Relaxed structures from a DFT study of HI adsorbed on bare CoSi2(111), ending in a Si-Co-Si trilayer

They can include metastable forms and reference structures, such as a clean host or a free molecule. Learned potentials proposed many of the starting structures, and made any amorphous part.

A slab (Co27HISi54), relaxed in r2SCAN+rVV10 with the first 27 atoms held:
83
Lattice="11.2586 0 0 -5.6293 9.7502 0 0 0 25" pbc="T T F"
Si 0 0 5
Si 3.753 0 5
Si 7.506 0 5
Si -1.876 3.25 5
Si 1.876 3.25 5
Si 5.629 3.25 5
Si -3.753 6.5 5
Si 0 6.5 5
Si 3.753 6.5 5
Co 0 2.167 5.766
Co 3.753 2.167 5.766
Co 7.506 2.167 5.766
Co -1.876 5.417 5.766
Co 1.876 5.417 5.766
Co 5.629 5.417 5.766
Co -3.753 8.667 5.766
Co 0 8.667 5.766
Co 3.753 8.667 5.766
Si 1.876 1.083 6.532
Si 5.629 1.083 6.532
Si 9.382 1.083 6.532
Si 0 4.333 6.532
Si 3.753 4.333 6.532
Si 7.506 4.333 6.532
Si -1.876 7.583 6.532
Si 1.876 7.583 6.532
Si 5.629 7.583 6.532
Si -0.011 2.171 8.047
Si 3.767 2.162 8.044
Si 7.509 2.166 8.036
Si -1.87 5.414 8.031
Si 1.878 5.428 8.04
Si 5.634 5.414 8.033
Si -3.742 8.662 8.041
Si 0.007 8.662 8.032
Si 3.747 8.66 8.042
Co 1.879 1.086 8.833
Co 0.003 4.344 8.849
Co 3.756 4.334 8.834
Co 7.512 4.335 8.828
Co -1.859 7.575 8.842
Co 5.634 7.579 8.834
Co 5.647 1.07 8.859
Co 9.37 1.074 8.86
Co 1.87 7.591 8.877
Si -1.873 3.252 9.641
Si 1.879 3.253 9.637
Si 5.635 3.252 9.621
Si -3.748 6.498 9.628
Si 3.757 6.498 9.64
Si -5.626 9.747 9.63
Si -1.874 9.747 9.625
Si 0.004 6.497 9.68
Si 1.881 9.746 9.698
Si 1.888 1.08 11.127
Si 5.643 1.09 11.147
Si 3.763 4.328 11.126
Si 7.51 4.345 11.107
Si 0.006 4.355 11.146
Si -1.894 7.566 11.116
Si 5.651 7.565 11.12
Si 9.38 1.073 11.154
Si 1.872 7.585 11.166
Co 0.011 0.003 11.927
Co -1.862 3.244 11.94
Co 1.876 3.246 11.934
Co 5.632 3.253 11.916
Co -3.743 6.496 11.937
Co 3.748 6.496 11.939
Co -1.869 9.736 11.92
Co -0.007 6.503 12.053
Co 1.886 9.744 12.056
Si 0.012 2.162 12.594
Si 3.751 2.168 12.585
Si 7.509 2.255 12.557
Si -1.919 5.38 12.598
Si 1.911 5.381 12.594
Si 5.632 5.417 12.609
Si 3.841 8.628 12.556
Si -3.756 8.665 12.587
Si -0.068 8.673 12.599
H -0.081 7.166 13.475
I 1.472 9.576 14.648

A slab (Co27HISi54), relaxed in rev-vdW-DF2 with the first 27 atoms held:
83
Lattice="11.3464 0 0 -5.6732 9.8263 0 0 0 25.195" pbc="T T F"
Si 0 0 5.039
Si 3.782 0 5.039
Si 7.564 0 5.039
Si -1.891 3.275 5.039
Si 1.891 3.275 5.039
Si 5.673 3.275 5.039
Si -3.782 6.551 5.039
Si 0 6.551 5.039
Si 3.782 6.551 5.039
Co 0 2.184 5.811
Co 3.782 2.184 5.811
Co 7.565 2.184 5.811
Co -1.891 5.459 5.811
Co 1.891 5.459 5.811
Co 5.673 5.459 5.811
Co -3.782 8.735 5.811
Co 0 8.735 5.811
Co 3.782 8.735 5.811
Si 1.891 1.091 6.583
Si 5.673 1.091 6.583
Si 9.455 1.091 6.583
Si 0 4.367 6.583
Si 3.782 4.367 6.583
Si 7.564 4.367 6.583
Si -1.891 7.642 6.583
Si 1.891 7.642 6.583
Si 5.673 7.642 6.583
Si 0.004 2.205 8.11
Si 3.785 2.184 8.095
Si 7.565 2.183 8.094
Si -1.888 5.459 8.096
Si 1.891 5.459 8.094
Si 5.674 5.456 8.095
Si -3.76 8.721 8.109
Si 0.001 8.732 8.096
Si 3.765 8.72 8.11
Co 1.896 1.089 8.904
Co 5.675 1.09 8.902
Co 9.457 1.09 8.901
Co 3.782 4.367 8.906
Co 7.567 4.366 8.902
Co 5.678 7.639 8.904
Co 0.003 4.397 8.956
Co -1.861 7.625 8.953
Co 1.866 7.625 8.955
Si 7.566 0 9.716
Si -1.89 3.273 9.716
Si 1.896 3.271 9.717
Si 5.676 3.273 9.702
Si -3.779 6.547 9.721
Si 3.788 6.548 9.717
Si -5.67 9.824 9.709
Si -1.886 9.825 9.721
Si 0.001 6.55 9.821
Si 1.897 1.085 11.214
Si 5.678 1.117 11.199
Si 9.463 1.087 11.211
Si 3.809 4.351 11.206
Si 7.544 4.35 11.199
Si 5.682 7.64 11.214
Si 0.006 4.386 11.274
Si -1.871 7.63 11.27
Si 1.877 7.627 11.274
Co 3.776 -0.001 12.038
Co 7.579 0.001 12.029
Co 1.89 3.261 12.029
Co 5.676 3.274 12.027
Co 9.461 3.261 12.029
Co -3.785 6.556 12.038
Co 3.794 6.558 12.029
Co -5.667 9.822 12.023
Co -0.01 6.556 12.293
Si -0.001 2.158 12.709
Si 3.791 2.186 12.726
Si 7.559 2.186 12.724
Si -2.002 5.389 12.669
Si 2.005 5.393 12.676
Si 5.675 5.45 12.726
Si -3.798 8.743 12.719
Si 3.804 8.748 12.709
Si 0.005 8.865 12.669
I 0.11 6.487 14.922
H -1.288 7.296 15.369

A slab (Co27HISi54), relaxed in vdW-DF2 with the first 27 atoms held:
83
Lattice="11.6053 0 0 -5.8027 10.0505 0 0 0 25.77" pbc="T T F"
Si 0 0 5.154
Si 3.869 0 5.154
Si 7.737 0 5.154
Si -1.934 3.35 5.154
Si 1.934 3.35 5.154
Si 5.802 3.35 5.154
Si -3.869 6.7 5.154
Si 0 6.7 5.154
Si 3.869 6.7 5.154
Co 0 2.234 5.944
Co 3.869 2.234 5.944
Co 7.737 2.234 5.944
Co -1.934 5.584 5.944
Co 1.934 5.584 5.944
Co 5.802 5.584 5.944
Co -3.869 8.934 5.944
Co 0 8.934 5.944
Co 3.869 8.934 5.944
Si 1.934 1.116 6.733
Si 5.802 1.116 6.733
Si 9.671 1.116 6.733
Si 0 4.466 6.733
Si 3.869 4.466 6.733
Si 7.737 4.466 6.733
Si -1.934 7.817 6.733
Si 1.934 7.817 6.733
Si 5.802 7.817 6.733
Si 0.005 2.229 8.281
Si 3.873 2.23 8.281
Si 7.743 2.23 8.281
Si -1.929 5.58 8.282
Si 1.939 5.58 8.282
Si 5.808 5.581 8.281
Si -3.864 8.931 8.281
Si 0.005 8.931 8.282
Si 3.874 8.931 8.281
Co 1.938 1.113 9.125
Co 5.808 1.114 9.125
Co 9.677 1.113 9.125
Co 0.005 4.463 9.124
Co 3.873 4.464 9.125
Co 7.742 4.463 9.125
Co -1.93 7.814 9.124
Co 1.94 7.814 9.124
Co 5.808 7.815 9.125
Si -1.93 3.347 9.968
Si 1.939 3.347 9.968
Si 5.807 3.347 9.968
Si -3.864 6.697 9.967
Si 0.005 6.697 9.963
Si 3.873 6.697 9.968
Si -5.798 10.047 9.971
Si -1.93 10.048 9.967
Si 1.939 10.048 9.968
Si 1.945 1.109 11.502
Si 5.814 1.111 11.5
Si 9.683 1.109 11.502
Si 0.011 4.459 11.5
Si 3.881 4.459 11.501
Si 7.747 4.459 11.5
Si -1.924 7.811 11.5
Si 1.946 7.811 11.5
Si 5.814 7.811 11.502
Co -1.925 3.344 12.324
Co 1.944 3.344 12.324
Co 5.812 3.344 12.325
Co -3.86 6.695 12.323
Co 0.01 6.694 12.318
Co 3.879 6.695 12.324
Co -5.793 10.045 12.328
Co -1.925 10.045 12.323
Co 1.944 10.045 12.324
Si -1.931 5.579 13.048
Si 1.941 5.58 13.048
Si 0.005 8.933 13.048
Si 0.005 2.232 13.057
Si 3.874 2.231 13.056
Si 7.741 2.231 13.056
Si 5.807 5.58 13.055
Si -3.862 8.93 13.057
Si 3.872 8.93 13.057
I 0.001 6.699 16.422
H -0.005 6.702 18.066

A slab (Co27HISi54), relaxed in RPBE with the first 27 atoms held:
83
Lattice="11.4353 0 0 -5.7177 9.9033 0 0 0 25.3925" pbc="T T F"
Si 0 0 5.079
Si 3.812 0 5.079
Si 7.624 0 5.079
Si -1.905 3.301 5.079
Si 1.905 3.301 5.079
Si 5.717 3.301 5.079
Si -3.812 6.602 5.079
Si 0 6.602 5.079
Si 3.812 6.602 5.079
Co 0 2.201 5.856
Co 3.812 2.201 5.856
Co 7.624 2.201 5.856
Co -1.906 5.502 5.856
Co 1.905 5.502 5.856
Co 5.717 5.502 5.856
Co -3.812 8.803 5.856
Co 0 8.803 5.856
Co 3.812 8.803 5.856
Si 1.905 1.1 6.635
Si 5.717 1.1 6.635
Si 9.529 1.1 6.635
Si 0 4.401 6.635
Si 3.812 4.401 6.635
Si 7.624 4.401 6.635
Si -1.906 7.702 6.635
Si 1.905 7.702 6.635
Si 5.717 7.702 6.635
Si 0.003 2.225 8.175
Si 3.816 2.201 8.159
Si 7.623 2.2 8.158
Si -1.904 5.501 8.158
Si 1.907 5.501 8.156
Si 5.719 5.498 8.159
Si -3.787 8.788 8.174
Si 0.002 8.801 8.158
Si 3.792 8.787 8.175
Co 1.912 1.098 8.971
Co 5.72 1.098 8.97
Co 9.53 1.1 8.968
Co 0.003 4.435 9.026
Co 3.812 4.401 8.974
Co 7.627 4.4 8.97
Co -1.872 7.683 9.024
Co 1.878 7.682 9.026
Co 5.722 7.698 8.971
Si 7.625 0 9.784
Si -1.906 3.299 9.784
Si 1.912 3.297 9.784
Si 5.721 3.299 9.771
Si -3.808 6.597 9.788
Si 3.818 6.598 9.784
Si -5.715 9.901 9.77
Si -1.9 9.902 9.788
Si 0.002 6.601 9.902
Si 1.914 1.096 11.298
Si 5.722 1.124 11.286
Si 9.534 1.097 11.296
Si 3.839 4.385 11.291
Si 7.605 4.385 11.286
Si 5.725 7.698 11.298
Si 0.006 4.423 11.363
Si -1.882 7.688 11.36
Si 1.89 7.686 11.363
Co 7.636 -0.001 12.115
Co -1.899 3.29 12.115
Co 1.905 3.289 12.115
Co 5.721 3.299 12.113
Co -3.813 6.607 12.122
Co 3.822 6.608 12.115
Co -5.713 9.9 12.098
Co -1.911 9.901 12.122
Co -0.007 6.606 12.424
Si -2.012 5.437 12.747
Si 0.003 8.927 12.747
Si -0.001 2.172 12.77
Si 3.821 2.203 12.793
Si 7.619 2.203 12.792
Si 2.016 5.438 12.753
Si 5.72 5.493 12.793
Si -3.831 8.813 12.778
Si 3.835 8.817 12.77
I 0.147 6.517 15.109
H -1.225 7.309 15.624

A slab (Co27HISi54), relaxed in rev-vdW-DF2 with the first 27 atoms held:
83
Lattice="11.3464 0 0 -5.6732 9.8263 0 0 0 25.195" pbc="T T F"
Si 0 0 5.039
Si 3.782 0 5.039
Si 7.564 0 5.039
Si -1.891 3.275 5.039
Si 1.891 3.275 5.039
Si 5.673 3.275 5.039
Si -3.782 6.551 5.039
Si 0 6.551 5.039
Si 3.782 6.551 5.039
Co 0 2.184 5.811
Co 3.782 2.184 5.811
Co 7.565 2.184 5.811
Co -1.891 5.459 5.811
Co 1.891 5.459 5.811
Co 5.673 5.459 5.811
Co -3.782 8.735 5.811
Co 0 8.735 5.811
Co 3.782 8.735 5.811
Si 1.891 1.091 6.583
Si 5.673 1.091 6.583
Si 9.455 1.091 6.583
Si 0 4.367 6.583
Si 3.782 4.367 6.583
Si 7.564 4.367 6.583
Si -1.891 7.642 6.583
Si 1.891 7.642 6.583
Si 5.673 7.642 6.583
Si -0.011 2.188 8.109
Si 3.793 2.178 8.104
Si 7.566 2.182 8.097
Si -1.886 5.457 8.093
Si 1.89 5.469 8.101
Si 5.674 5.455 8.095
Si -3.773 8.73 8.103
Si 0.004 8.73 8.093
Si 3.774 8.727 8.104
Co 1.891 1.093 8.906
Co 5.689 1.08 8.93
Co 9.444 1.081 8.933
Co 0.002 4.377 8.924
Co 3.782 4.367 8.906
Co 7.569 4.368 8.9
Co -1.877 7.634 8.914
Co 1.882 7.648 8.95
Co 5.676 7.637 8.905
Si -1.889 3.276 9.728
Si 1.892 3.276 9.727
Si 5.676 3.278 9.71
Si -3.779 6.548 9.714
Si 3.784 6.548 9.727
Si -5.67 9.822 9.721
Si -1.89 9.822 9.716
Si 0 6.547 9.768
Si 1.893 9.821 9.781
Si 1.902 1.085 11.219
Si 5.687 1.104 11.236
Si 9.447 1.077 11.249
Si 0.003 4.388 11.241
Si 3.79 4.36 11.218
Si 7.565 4.379 11.199
Si -1.909 7.624 11.209
Si 5.694 7.623 11.211
Si 1.885 7.643 11.26
Co 0.009 0.002 12.036
Co -1.879 3.265 12.044
Co 1.888 3.268 12.044
Co 5.672 3.279 12.025
Co -3.773 6.547 12.042
Co 3.775 6.546 12.044
Co -1.884 9.814 12.03
Co -0.007 6.549 12.162
Co 1.891 9.814 12.153
Si 0.009 2.177 12.729
Si 3.777 2.184 12.723
Si 7.565 2.271 12.694
Si -1.937 5.418 12.73
Si 1.925 5.419 12.728
Si 5.674 5.461 12.741
Si -3.786 8.734 12.724
Si -0.073 8.744 12.716
Si 3.869 8.694 12.692
H -0.071 7.245 13.595
I 1.576 9.675 14.781

A slab (Co27HISi54), relaxed in vdW-DF2 with the first 27 atoms held:
83
Lattice="11.6053 0 0 -5.8027 10.0505 0 0 0 25.77" pbc="T T F"
Si 0 0 5.154
Si 3.869 0 5.154
Si 7.737 0 5.154
Si -1.934 3.35 5.154
Si 1.934 3.35 5.154
Si 5.802 3.35 5.154
Si -3.869 6.7 5.154
Si 0 6.7 5.154
Si 3.869 6.7 5.154
Co 0 2.234 5.944
Co 3.869 2.234 5.944
Co 7.737 2.234 5.944
Co -1.934 5.584 5.944
Co 1.934 5.584 5.944
Co 5.802 5.584 5.944
Co -3.869 8.934 5.944
Co 0 8.934 5.944
Co 3.869 8.934 5.944
Si 1.934 1.116 6.733
Si 5.802 1.116 6.733
Si 9.671 1.116 6.733
Si 0 4.466 6.733
Si 3.869 4.466 6.733
Si 7.737 4.466 6.733
Si -1.934 7.817 6.733
Si 1.934 7.817 6.733
Si 5.802 7.817 6.733
Si -0.012 2.234 8.29
Si 3.883 2.228 8.283
Si 7.743 2.235 8.274
Si -1.926 5.583 8.269
Si 1.935 5.596 8.28
Si 5.804 5.58 8.272
Si -3.856 8.929 8.28
Si 0.004 8.934 8.269
Si 3.86 8.924 8.283
Co 1.937 1.117 9.112
Co 5.824 1.107 9.14
Co 9.657 1.102 9.15
Co 0.005 4.475 9.131
Co 3.868 4.467 9.114
Co 7.744 4.471 9.105
Co -1.918 7.809 9.124
Co 5.808 7.811 9.112
Co 1.922 7.824 9.168
Si 5.807 3.357 9.945
Si 1.937 3.349 9.972
Si -1.931 3.351 9.966
Si -3.864 6.699 9.953
Si -0.001 6.691 10.019
Si 3.873 6.697 9.965
Si -5.795 10.045 9.962
Si -1.931 10.048 9.96
Si 1.934 10.045 10.044
Si 1.953 1.106 11.484
Si 5.825 1.148 11.497
Si 9.654 1.09 11.528
Si 0.005 4.488 11.505
Si 3.877 4.464 11.485
Si 7.744 4.483 11.46
Si -1.941 7.802 11.476
Si 1.923 7.823 11.534
Si 5.828 7.795 11.475
Co 0.015 0.003 12.323
Co -1.918 3.333 12.326
Co 1.933 3.339 12.334
Co 5.805 3.362 12.309
Co -3.852 6.702 12.324
Co 3.856 6.7 12.328
Co -1.916 10.045 12.321
Co -0.005 6.677 12.461
Co 1.912 10.028 12.473
Si 3.861 2.24 13.046
Si 7.739 2.341 13.02
Si -3.869 8.937 13.047
Si -0.087 8.936 13.028
Si 3.975 8.892 13.017
Si 0.014 2.224 13.051
Si -1.995 5.527 13.053
Si 1.98 5.528 13.055
Si 5.805 5.596 13.06
H -0.065 7.511 13.89
I 1.754 9.963 15.261

A slab (Co27HISi54), relaxed in RPBE with the first 27 atoms held:
83
Lattice="11.4353 0 0 -5.7177 9.9033 0 0 0 25.3925" pbc="T T F"
Si 0 0 5.079
Si 3.812 0 5.079
Si 7.624 0 5.079
Si -1.905 3.301 5.079
Si 1.905 3.301 5.079
Si 5.717 3.301 5.079
Si -3.812 6.602 5.079
Si 0 6.602 5.079
Si 3.812 6.602 5.079
Co 0 2.201 5.856
Co 3.812 2.201 5.856
Co 7.624 2.201 5.856
Co -1.906 5.502 5.856
Co 1.905 5.502 5.856
Co 5.717 5.502 5.856
Co -3.812 8.803 5.856
Co 0 8.803 5.856
Co 3.812 8.803 5.856
Si 1.905 1.1 6.635
Si 5.717 1.1 6.635
Si 9.529 1.1 6.635
Si 0 4.401 6.635
Si 3.812 4.401 6.635
Si 7.624 4.401 6.635
Si -1.906 7.702 6.635
Si 1.905 7.702 6.635
Si 5.717 7.702 6.635
Si -0.014 2.203 8.174
Si 3.827 2.194 8.17
Si 7.624 2.2 8.159
Si -1.902 5.5 8.155
Si 1.905 5.515 8.166
Si 5.72 5.499 8.158
Si -3.803 8.797 8.166
Si 0.003 8.798 8.155
Si 3.803 8.795 8.166
Co 1.907 1.101 8.973
Co 5.737 1.084 9.003
Co 9.513 1.088 9.004
Co 0.001 4.412 8.99
Co 3.814 4.402 8.973
Co 7.628 4.402 8.967
Co -1.891 7.693 8.982
Co 1.896 7.712 9.022
Co 5.72 7.697 8.973
Si -1.905 3.302 9.796
Si 1.907 3.303 9.788
Si 5.722 3.302 9.776
Si -3.808 6.598 9.783
Si 0.001 6.599 9.84
Si 3.814 6.6 9.795
Si -5.716 9.899 9.785
Si -1.903 9.898 9.783
Si 1.908 9.897 9.867
Si 1.919 1.093 11.304
Si 5.734 1.106 11.327
Si 9.519 1.085 11.337
Si 0.003 4.425 11.323
Si 3.821 4.396 11.302
Si 7.625 4.412 11.284
Si -1.925 7.682 11.292
Si 1.896 7.707 11.349
Si 5.737 7.683 11.297
Co 0.009 0.003 12.116
Co -1.893 3.292 12.13
Co 1.903 3.296 12.119
Co 5.718 3.302 12.107
Co -3.804 6.596 12.128
Co 3.802 6.598 12.13
Co -1.895 9.885 12.115
Co -0.01 6.604 12.252
Co 1.909 9.892 12.277
Si 0.013 2.195 12.789
Si 3.804 2.201 12.781
Si 7.626 2.286 12.764
Si -1.95 5.463 12.798
Si 1.935 5.462 12.79
Si 5.717 5.503 12.808
Si -3.817 8.802 12.786
Si -0.071 8.807 12.819
Si 3.898 8.765 12.761
H -0.097 7.299 13.688
I 1.469 9.722 14.922
